Relaxed structures: R-3m PdCoO2(01-15) on Fm-3m TaN(100)

5 cells of PdCoO2(01-15) on 10 of TaN(100), with [5-501] along [01-2]; the film is strained by −1.5% and −3.3% in the plane and +2.9% along its normal. The learned potential PET-MAD placed the film on the substrate, for up to three pairs of terminations. DFT then relaxed up to 6 Å on each side of the interface, with the rest of the substrate held and the rest of the film rigid, and the same atoms of each slab alone.

The interface (30 Co, 60 N, 60 O, 30 Pd and 60 Ta atoms), relaxed in r2SCAN+rVV10:
240
Lattice="3.1032 9.3095 0 -9.3095 3.1032 0 0 0 38.4" pbc="T T F"
N -6.484 3.003 6.815
N -3.381 3.003 6.815
N -0.277 3.003 6.815
N -6.484 6.106 6.815
N -3.381 6.106 6.815
N -0.277 6.106 6.815
N -6.484 9.209 6.815
N -3.381 9.209 6.815
N -0.277 9.209 6.815
N 2.826 9.209 6.815
Ta -1.831 1.448 7.176
Ta -8.037 4.551 7.176
Ta -4.934 4.551 7.176
Ta -1.831 4.551 7.176
Ta 1.272 4.551 7.176
Ta -4.934 7.654 7.176
Ta -1.831 7.654 7.176
Ta 1.272 7.654 7.176
Ta -4.934 10.757 7.176
Ta -1.831 10.757 7.176
Ta -6.444 3.025 9.101
Ta -3.341 3.025 9.101
Ta -0.238 3.025 9.101
Ta -6.444 6.128 9.101
Ta -3.341 6.128 9.101
Ta -0.238 6.128 9.101
Ta -6.444 9.231 9.101
Ta -3.341 9.231 9.101
Ta -0.238 9.231 9.101
Ta 2.865 9.231 9.101
N -1.789 1.476 9.352
N -7.995 4.58 9.352
N -4.892 4.58 9.352
N -1.789 4.58 9.352
N 1.314 4.58 9.352
N -4.892 7.683 9.352
N -1.789 7.683 9.352
N 1.314 7.683 9.352
N -4.892 10.786 9.352
N -1.789 10.786 9.352
N -6.507 3.011 11.356
N -3.404 3.011 11.356
N -0.301 3.011 11.356
N -6.507 6.114 11.356
N -3.404 6.114 11.356
N -0.301 6.114 11.356
N -6.507 9.217 11.356
N -3.404 9.217 11.356
N -0.301 9.217 11.356
N 2.802 9.217 11.356
Ta -1.844 1.462 11.567
Ta -8.05 4.565 11.567
Ta -4.947 4.565 11.567
Ta -1.844 4.565 11.567
Ta 1.259 4.565 11.567
Ta -4.947 7.668 11.567
Ta -1.844 7.668 11.567
Ta 1.259 7.668 11.567
Ta -4.947 10.771 11.567
Ta -1.844 10.771 11.567
Ta -3.185 2.897 13.582
Ta -6.522 3.028 13.615
Ta -0.413 2.995 13.604
N -4.786 4.421 13.646
Ta -6.254 6.132 13.6
Ta -0.047 6.123 13.552
Ta -3.458 6.201 13.564
Ta -6.583 9.239 13.599
Ta -3.227 9.204 13.56
Ta -0.333 9.237 13.582
Ta 3.052 9.227 13.578
N 1.323 4.377 13.679
N -7.968 4.74 13.739
N -1.819 4.709 13.702
N -1.724 1.259 13.831
N -1.72 7.567 13.804
N -4.905 7.836 13.842
N 1.333 7.822 13.819
N -4.849 10.661 13.788
N -1.792 10.858 13.859
N -3.366 6.133 15.714
N -3.268 9.229 15.719
N -3.376 3.035 15.775
N -0.21 3.038 15.802
Ta 1.405 4.564 15.823
Ta -4.86 4.669 15.795
N -6.406 6.144 15.848
N -0.156 6.104 15.758
N 2.928 9.21 15.78
N -6.478 9.288 15.776
N -6.432 3.052 15.937
Ta -8.05 4.539 15.912
Ta -1.751 4.58 15.869
Ta -1.848 7.571 15.936
N -0.265 9.261 15.899
Ta -1.752 1.524 16.057
Ta -4.843 7.822 16.14
Ta 1.219 7.783 16.061
Ta -4.842 10.676 16.078
Ta -1.809 10.753 16.206
N -4.774 4.69 17.814
N 1.266 4.516 17.888
Ta -6.657 9.462 17.93
Ta -3.08 2.981 17.968
N -7.867 4.694 17.974
Ta -0.341 6.036 17.979
N 1.682 8.322 18.034
N -1.754 4.518 18.053
Ta -6.097 6.389 18.072
N -4.128 7.342 18.072
Ta -0.739 8.945 18.137
N -5.004 11.053 18.097
N -1.355 1.724 18.209
Ta -6.211 2.917 18.206
N -2.471 10.115 18.236
Ta 0.034 0.219 18.872
Ta -0.037 3.19 18.883
Ta -3.206 5.837 19.043
N -1.543 7.326 19.048
Ta -4.151 9.225 19.08
Pd 1.228 7.522 19.87
Pd -2.671 0.919 19.96
Pd -6.604 8.002 20.097
Pd -4.21 3.225 20.156
Pd -5.373 5.553 20.402
O -1.024 3.127 20.676
O -9.117 3.553 20.784
O -2.277 5.607 20.827
O -3.489 8.075 20.766
O -4.661 10.36 20.77
Co -7.327 2.908 20.942
Co 0.638 2.317 21.008
Co -0.485 4.894 20.955
Co -1.687 7.399 21.003
Co -2.896 9.822 21.154
O -5.625 2.294 21.341
O 1.168 4.112 21.3
O -7.001 4.7 21.314
O 0.005 6.662 21.297
O -1.157 9.197 21.256
Pd -2.364 2.428 22.139
Pd 1.942 9.143 22.136
Pd -6.112 9.804 22.102
Pd -3.577 4.878 22.231
Pd -4.855 7.392 22.171
O -7.312 2.988 23.041
O -0.487 4.88 22.999
O -1.711 7.394 22.957
O 0.749 2.388 23.062
O -2.919 9.852 23.063
Co -5.569 2.344 23.206
Co 1.239 4.18 23.173
Co -6.848 4.788 23.178
Co 0.016 6.674 23.166
Co -1.183 9.18 23.171
O 1.758 5.998 23.331
O -6.311 6.615 23.338
O -3.792 1.68 23.353
O -5.067 4.144 23.357
O 0.53 8.473 23.355
Pd -1.845 4.194 24.249
Pd -3.09 6.692 24.217
Pd -4.342 9.155 24.234
Pd -5.588 11.625 24.247
Pd -0.625 1.698 24.255
O -5.488 2.38 25.092
O 1.331 4.232 25.071
O -6.733 4.856 25.078
O 0.083 6.71 25.068
O -1.151 9.198 25.07
Co -3.76 1.688 25.248
Co -5.003 4.175 25.248
Co 1.817 6.027 25.237
Co -6.246 6.65 25.237
Co 0.576 8.505 25.248
O -2.043 0.989 25.428
O -3.271 3.483 25.428
O -4.507 5.975 25.416
O 2.301 7.82 25.425
O -5.761 8.449 25.415
Pd -0.076 3.53 26.283
Pd -8.144 4.15 26.283
Pd -1.317 6.012 26.283
Pd -2.558 8.495 26.283
Pd -3.8 10.977 26.283
O -3.706 1.716 27.136
O -4.947 4.198 27.136
O 1.88 6.06 27.136
O -6.189 6.681 27.136
O 0.638 8.543 27.136
Co -1.972 1.031 27.317
Co -3.213 3.513 27.317
Co -4.455 5.996 27.317
Co 2.372 7.858 27.317
Co -5.696 8.478 27.317
O -0.245 0.342 27.481
O -1.486 2.825 27.481
O -2.727 5.307 27.481
O -3.968 7.79 27.481
O -5.21 10.272 27.481
Pd -6.355 3.494 28.331
Pd 0.472 5.355 28.331
Pd -7.596 5.976 28.331
Pd -0.769 7.838 28.331
Pd -2.01 10.32 28.331
O -1.915 1.061 29.213
O -3.157 3.543 29.213
O -4.398 6.026 29.213
O 2.429 7.888 29.213
O -5.639 8.508 29.213
Co -0.183 0.375 29.397
Co -1.424 2.858 29.397
Co -2.666 5.34 29.397
Co -3.907 7.823 29.397
Co -5.148 10.306 29.397
O 0.298 2.167 29.527
O -7.77 2.788 29.527
O -0.943 4.65 29.527
O -2.184 7.132 29.527
O -3.425 9.615 29.527
Pd -4.614 2.814 30.363
Pd -5.855 5.296 30.363
Pd 0.972 7.158 30.363
Pd -7.097 7.779 30.363
Pd -0.27 9.641 30.363
O -0.063 0.436 31.267
O -1.304 2.919 31.267
O -2.545 5.401 31.267
O -3.787 7.884 31.267
O -5.028 10.367 31.267
Co 0.434 2.238 31.353
Co -7.634 2.858 31.353
Co -0.807 4.72 31.353
Co -2.048 7.203 31.353
Co -3.289 9.685 31.353
O -5.963 2.14 31.603
O 0.864 4.002 31.603
O -7.204 4.623 31.603
O -0.378 6.485 31.603
O -1.619 8.967 31.603

The strained slab of R-3m PdCoO2(01-15) alone (30 Co, 60 O and 30 Pd atoms), relaxed in r2SCAN+rVV10:
120
Lattice="3.1032 9.3095 0 -9.3095 3.1032 0 0 0 25.6" pbc="T T F"
Pd -4.01 3.288 7.122
Pd -5.251 5.77 7.122
Pd 1.576 7.632 7.122
Pd -6.492 8.253 7.122
Pd 0.335 10.115 7.122
O -0.951 3.266 7.791
O -9.019 3.887 7.791
O -2.192 5.749 7.791
O -3.433 8.231 7.791
O -4.674 10.714 7.791
Co 0.723 2.551 8.02
Co -7.345 3.172 8.02
Co -0.518 5.034 8.02
Co -1.759 7.516 8.02
Co -3 9.999 8.019
O -5.582 2.502 8.123
O 1.245 4.364 8.123
O -6.823 4.984 8.123
O 0.004 6.846 8.123
O -1.238 9.329 8.123
Pd -2.287 2.598 9.069
Pd -3.528 5.08 9.069
Pd -4.769 7.563 9.069
Pd 2.057 9.425 9.069
Pd -6.011 10.045 9.069
O 0.866 2.623 9.873
O -7.202 3.244 9.873
O -0.375 5.105 9.873
O -1.616 7.588 9.873
O -2.857 10.071 9.873
Co -5.474 2.556 10.034
Co 1.353 4.418 10.034
Co -6.715 5.039 10.034
Co 0.112 6.9 10.034
Co -1.129 9.383 10.034
O -3.739 1.872 10.22
O -4.981 4.354 10.22
O 1.846 6.216 10.22
O -6.222 6.837 10.22
O 0.605 8.698 10.22
Pd -0.536 1.922 11.088
Pd -1.777 4.404 11.088
Pd -3.018 6.887 11.088
Pd -4.26 9.369 11.088
Pd -5.501 11.852 11.088
O -5.412 2.587 11.933
O 1.415 4.448 11.932
O -6.653 5.069 11.933
O 0.174 6.931 11.933
O -1.068 9.413 11.932
Co -3.681 1.9 12.107
Co -4.923 4.383 12.107
Co 1.904 6.245 12.107
Co -6.164 6.866 12.107
Co 0.663 8.727 12.107
O -1.948 1.216 12.281
O -3.189 3.698 12.281
O -4.43 6.181 12.281
O 2.397 8.042 12.281
O -5.672 8.663 12.281
Pd 0.009 3.744 13.145
Pd -8.06 4.365 13.145
Pd -1.233 6.227 13.145
Pd -2.474 8.709 13.145
Pd -3.715 11.192 13.145
O -3.622 1.931 13.998
O -4.863 4.413 13.998
O 1.964 6.275 13.998
O -6.104 6.896 13.998
O 0.723 8.758 13.998
Co -1.888 1.246 14.18
Co -3.129 3.728 14.18
Co -4.37 6.211 14.18
Co 2.457 8.073 14.18
Co -5.612 8.693 14.18
O -0.16 0.557 14.343
O -1.402 3.039 14.343
O -2.643 5.522 14.343
O -3.884 8.005 14.343
O -5.125 10.487 14.343
Pd -6.27 3.708 15.193
Pd 0.557 5.57 15.193
Pd -7.512 6.191 15.193
Pd -0.685 8.053 15.193
Pd -1.926 10.535 15.193
O -1.831 1.275 16.075
O -3.072 3.758 16.075
O -4.314 6.24 16.075
O 2.513 8.102 16.075
O -5.555 8.723 16.075
Co -0.099 0.59 16.259
Co -1.34 3.073 16.259
Co -2.581 5.555 16.259
Co -3.823 8.038 16.259
Co -5.064 10.52 16.259
O 0.383 2.382 16.39
O -7.685 3.003 16.39
O -0.858 4.865 16.39
O -2.1 7.347 16.39
O -3.341 9.829 16.39
Pd -4.53 3.028 17.225
Pd -5.771 5.511 17.225
Pd 1.056 7.373 17.225
Pd -7.012 7.993 17.225
Pd -0.185 9.855 17.225
O 0.022 0.651 18.129
O -1.22 3.134 18.129
O -2.461 5.616 18.129
O -3.702 8.099 18.129
O -4.944 10.581 18.129
Co 0.519 2.452 18.216
Co -7.55 3.073 18.216
Co -0.723 4.935 18.216
Co -1.964 7.417 18.216
Co -3.205 9.9 18.216
O -5.879 2.355 18.465
O 0.948 4.217 18.465
O -7.12 4.838 18.465
O -0.293 6.699 18.465
O -1.534 9.182 18.465

The interface (30 Co, 60 N, 60 O, 30 Pd and 60 Ta atoms), relaxed in r2SCAN+rVV10:
240
Lattice="3.1032 9.3095 0 -9.3095 3.1032 0 0 0 38.4" pbc="T T F"
N -6.484 3.003 6.846
N -3.381 3.003 6.846
N -0.277 3.003 6.846
N -6.484 6.106 6.846
N -3.381 6.106 6.846
N -0.277 6.106 6.846
N -6.484 9.209 6.846
N -3.381 9.209 6.846
N -0.277 9.209 6.846
N 2.826 9.209 6.846
Ta -1.831 1.448 7.207
Ta -8.037 4.551 7.207
Ta -4.934 4.551 7.207
Ta -1.831 4.551 7.207
Ta 1.272 4.551 7.207
Ta -4.934 7.654 7.207
Ta -1.831 7.654 7.207
Ta 1.272 7.654 7.207
Ta -4.934 10.757 7.207
Ta -1.831 10.757 7.207
Ta -6.444 3.025 9.132
Ta -3.341 3.025 9.132
Ta -0.238 3.025 9.132
Ta -6.444 6.128 9.132
Ta -3.341 6.128 9.132
Ta -0.238 6.128 9.132
Ta -6.444 9.231 9.132
Ta -3.341 9.231 9.132
Ta -0.238 9.231 9.132
Ta 2.865 9.231 9.132
N -1.789 1.476 9.383
N -7.995 4.58 9.383
N -4.892 4.58 9.383
N -1.789 4.58 9.383
N 1.314 4.58 9.383
N -4.892 7.683 9.383
N -1.789 7.683 9.383
N 1.314 7.683 9.383
N -4.892 10.786 9.383
N -1.789 10.786 9.383
N -6.507 3.011 11.387
N -3.404 3.011 11.387
N -0.301 3.011 11.387
N -6.507 6.114 11.387
N -3.404 6.114 11.387
N -0.301 6.114 11.387
N -6.507 9.217 11.387
N -3.404 9.217 11.387
N -0.301 9.217 11.387
N 2.802 9.217 11.387
Ta -1.844 1.462 11.598
Ta -8.05 4.565 11.598
Ta -4.947 4.565 11.598
Ta -1.844 4.565 11.598
Ta 1.259 4.565 11.598
Ta -4.947 7.668 11.598
Ta -1.844 7.668 11.598
Ta 1.259 7.668 11.598
Ta -4.947 10.771 11.598
Ta -1.844 10.771 11.598
Ta -6.487 2.979 13.618
Ta -3.122 3.008 13.617
Ta -6.269 6.061 13.557
Ta -0.074 6.17 13.579
Ta -0.354 9.173 13.631
Ta -6.541 9.31 13.636
Ta -3.162 9.258 13.627
Ta -6.259 12.241 13.595
N -1.717 1.275 13.664
Ta -0.328 3.04 13.728
N 1.387 4.459 13.739
N -7.975 4.665 13.736
N -1.762 4.77 13.699
Ta -3.492 6.118 13.714
N -4.893 7.85 13.686
N -4.807 4.373 13.801
N -1.808 7.51 13.778
N -1.69 10.904 13.81
N 1.344 7.816 13.89
N -4.817 10.651 13.928
Ta -1.727 1.605 15.752
N -6.393 2.92 15.843
N -6.509 6.171 15.753
N -0.197 6.219 15.795
Ta -4.861 7.497 15.765
N -0.071 9.294 15.826
N -3.293 3.012 15.858
Ta -7.76 4.481 15.892
Ta -1.63 4.544 15.874
Ta 1.202 4.623 15.907
N -3.396 9.146 15.883
N -6.441 9.151 15.916
N 2.961 9.25 15.869
N -0.091 2.939 15.992
Ta -4.883 4.596 16.002
N -3.196 6.113 15.951
Ta -1.677 7.802 15.985
Ta -1.794 10.725 16.018
Ta 1.391 7.697 16.188
Ta -4.878 10.675 16.222
N -1.678 1.56 17.845
N -4.912 7.69 17.836
N -1.773 4.459 17.864
Ta -6.227 5.961 17.934
N 1.438 4.379 17.951
N -7.814 4.517 18.007
Ta -0.039 9.254 17.975
N -1.738 7.733 18.065
Ta 3.013 9.291 18.108
Ta -3.213 9.455 18.098
N -4.706 1.627 18.164
N -4.669 4.426 18.172
Ta -3.39 6.207 18.194
N 0.903 7.199 18.173
Ta -6.559 9.063 18.202
N -4.488 11.157 18.322
Ta -0.095 2.948 18.419
Ta -3.067 3.016 18.611
Ta -6.188 3.24 19.091
Ta -0.509 6.832 19.512
O -4.294 6.495 20.044
O 2.496 8.523 19.984
O -5.649 9.066 19.992
Co -0.177 0.991 20.333
O -1.969 1.625 20.297
O -3.098 3.991 20.309
Co -3.849 8.315 20.277
Co -5.074 10.869 20.257
O 0.404 2.796 20.366
O -3.341 10.136 20.43
O -7.61 3.369 20.52
Co -1.378 3.351 20.475
Co -2.636 5.812 20.465
O -0.817 5.193 20.603
O -2.088 7.603 20.626
Pd -5.785 5.806 21.243
Pd 1.045 7.778 21.316
Pd -4.597 3.305 21.401
Pd -6.987 8.36 21.375
Pd -0.194 10.207 21.535
O -5.099 10.844 22.183
O -0.087 0.955 22.322
O -3.834 8.337 22.283
Co -7.689 3.342 22.442
O -1.29 3.436 22.418
O -2.55 5.864 22.433
Co -3.364 10.134 22.416
Co 0.427 2.739 22.485
Co -0.809 5.214 22.535
Co -2.1 7.669 22.51
O -5.987 2.617 22.613
O 0.941 4.539 22.642
O -7.152 5.134 22.591
O -0.329 7.036 22.637
O -1.634 9.468 22.652
Pd -6.477 10.157 23.449
Pd -5.219 7.656 23.494
Pd 1.623 9.55 23.534
Pd -2.741 2.719 23.552
Pd -3.982 5.176 23.564
O 0.467 2.755 24.341
O -7.634 3.364 24.328
O -3.3 10.186 24.323
O -0.76 5.245 24.387
O -2.025 7.716 24.377
Co -5.906 2.672 24.517
Co 0.968 4.553 24.535
Co -7.121 5.162 24.518
Co -0.281 7.046 24.54
Co -1.558 9.513 24.531
O -4.177 1.997 24.703
O -5.413 4.462 24.709
O 1.451 6.354 24.704
O -6.624 6.953 24.704
O 0.188 8.842 24.709
Pd -0.957 2.044 25.562
Pd -2.199 4.527 25.562
Pd -3.44 7.009 25.562
Pd -4.681 9.492 25.562
Pd -5.922 11.975 25.562
O -5.83 2.713 26.42
O 0.997 4.575 26.42
O -7.071 5.195 26.42
O -0.244 7.057 26.42
O -1.486 9.54 26.42
Co -4.096 2.028 26.595
Co -5.337 4.511 26.595
Co 1.49 6.373 26.595
Co -6.578 6.993 26.595
Co 0.249 8.855 26.595
O -2.362 1.343 26.777
O -3.603 3.825 26.777
O -4.844 6.308 26.777
O 1.983 8.17 26.777
O -6.086 8.79 26.777
Pd -0.415 3.867 27.612
Pd -8.484 4.487 27.612
Pd -1.657 6.349 27.612
Pd -2.898 8.832 27.612
Pd -4.139 11.314 27.612
O -4.038 2.058 28.482
O -5.28 4.54 28.482
O 1.547 6.402 28.482
O -6.521 7.023 28.482
O 0.306 8.885 28.482
Co -2.306 1.372 28.677
Co -3.547 3.855 28.677
Co -4.788 6.337 28.677
Co 2.039 8.199 28.677
Co -6.03 8.82 28.677
O -0.572 0.687 28.843
O -1.813 3.169 28.843
O -3.054 5.652 28.843
O -4.296 8.134 28.843
O -5.537 10.617 28.843
Pd -6.744 3.808 29.623
Pd 0.083 5.67 29.623
Pd -7.985 6.29 29.623
Pd -1.158 8.152 29.623
Pd -2.399 10.635 29.623
O -2.194 1.43 30.588
O -3.435 3.912 30.588
O -4.676 6.395 30.588
O 2.151 8.256 30.588
O -5.918 8.877 30.588
Co -0.428 0.761 30.701
Co -1.67 3.244 30.701
Co -2.911 5.726 30.701
Co -4.152 8.209 30.701
Co -5.394 10.691 30.701
O 0.006 2.528 30.939
O -8.062 3.149 30.939
O -1.235 5.011 30.939
O -2.477 7.493 30.939
O -3.718 9.976 30.939
Pd -5.02 3.124 31.566
Pd -6.261 5.606 31.566
Pd 0.565 7.468 31.566
Pd -7.503 8.089 31.566
Pd -0.676 9.951 31.566

The strained slab of R-3m PdCoO2(01-15) alone (30 Co, 60 O and 30 Pd atoms), relaxed in r2SCAN+rVV10:
120
Lattice="3.1032 9.3095 0 -9.3095 3.1032 0 0 0 25.6" pbc="T T F"
O -1.892 1.673 7.159
O -3.133 4.155 7.159
O -4.374 6.638 7.159
O 2.453 8.5 7.159
O -5.615 9.12 7.159
Co -0.217 0.959 7.386
Co -1.458 3.441 7.386
Co -2.699 5.924 7.386
Co -3.94 8.406 7.386
Co -5.182 10.889 7.386
O 0.292 2.764 7.481
O -7.777 3.385 7.481
O -0.95 5.247 7.481
O -2.191 7.729 7.481
O -3.432 10.212 7.481
Pd -4.499 3.472 8.37
Pd -5.741 5.954 8.37
Pd 1.086 7.816 8.37
Pd -6.982 8.437 8.37
Pd -0.155 10.299 8.37
O -0.103 1.015 9.216
O -1.344 3.498 9.216
O -2.586 5.98 9.216
O -3.827 8.463 9.216
O -5.068 10.945 9.216
Co 0.383 2.81 9.35
Co -7.686 3.43 9.35
Co -0.859 5.292 9.35
Co -2.1 7.775 9.35
Co -3.341 10.257 9.35
O -5.952 2.745 9.535
O 0.875 4.607 9.535
O -7.193 5.228 9.535
O -0.366 7.09 9.535
O -1.608 9.572 9.535
Pd -2.75 2.794 10.404
Pd -3.992 5.277 10.404
Pd -5.233 7.759 10.404
Pd 1.594 9.621 10.404
Pd -6.474 10.242 10.404
O 0.448 2.842 11.263
O -7.62 3.462 11.263
O -0.794 5.324 11.263
O -2.035 7.807 11.263
O -3.276 10.289 11.263
Co -5.894 2.774 11.421
Co 0.933 4.636 11.421
Co -7.136 5.256 11.421
Co -0.309 7.118 11.421
Co -1.55 9.601 11.421
O -4.158 2.09 11.599
O -5.399 4.573 11.599
O 1.428 6.435 11.599
O -6.641 7.056 11.599
O 0.186 8.917 11.599
Pd -0.957 2.138 12.46
Pd -2.198 4.621 12.46
Pd -3.439 7.103 12.46
Pd -4.68 9.586 12.46
Pd -5.922 12.069 12.46
O -5.829 2.807 13.319
O 0.998 4.669 13.319
O -7.071 5.289 13.319
O -0.244 7.151 13.319
O -1.485 9.634 13.319
Co -4.095 2.122 13.494
Co -5.336 4.605 13.494
Co 1.491 6.467 13.494
Co -6.577 7.087 13.494
Co 0.249 8.949 13.494
O -2.361 1.437 13.676
O -3.602 3.919 13.676
O -4.844 6.402 13.676
O 1.983 8.264 13.676
O -6.085 8.884 13.676
Pd -0.415 3.961 14.511
Pd -8.483 4.581 14.511
Pd -1.656 6.443 14.511
Pd -2.897 8.925 14.511
Pd -4.138 11.408 14.511
O -4.038 2.152 15.38
O -5.279 4.634 15.38
O 1.548 6.496 15.38
O -6.52 7.117 15.38
O 0.307 8.979 15.38
Co -2.305 1.466 15.575
Co -3.546 3.949 15.575
Co -4.787 6.431 15.575
Co 2.039 8.293 15.575
Co -6.029 8.914 15.575
O -0.571 0.781 15.742
O -1.812 3.263 15.742
O -3.054 5.746 15.742
O -4.295 8.228 15.742
O -5.536 10.711 15.742
Pd -6.743 3.902 16.521
Pd 0.084 5.764 16.521
Pd -7.984 6.384 16.521
Pd -1.157 8.246 16.521
Pd -2.399 10.729 16.521
O -2.193 1.524 17.486
O -3.434 4.006 17.486
O -4.676 6.489 17.486
O 2.151 8.35 17.486
O -5.917 8.971 17.486
Co -0.428 0.855 17.599
Co -1.669 3.338 17.599
Co -2.91 5.82 17.599
Co -4.152 8.303 17.599
Co -5.393 10.785 17.599
O 0.007 2.622 17.837
O -8.062 3.243 17.837
O -1.235 5.105 17.837
O -2.476 7.587 17.837
O -3.717 10.07 17.837
Pd -5.019 3.218 18.465
Pd -6.261 5.7 18.465
Pd 0.566 7.562 18.465
Pd -7.502 8.183 18.465
Pd -0.675 10.045 18.465
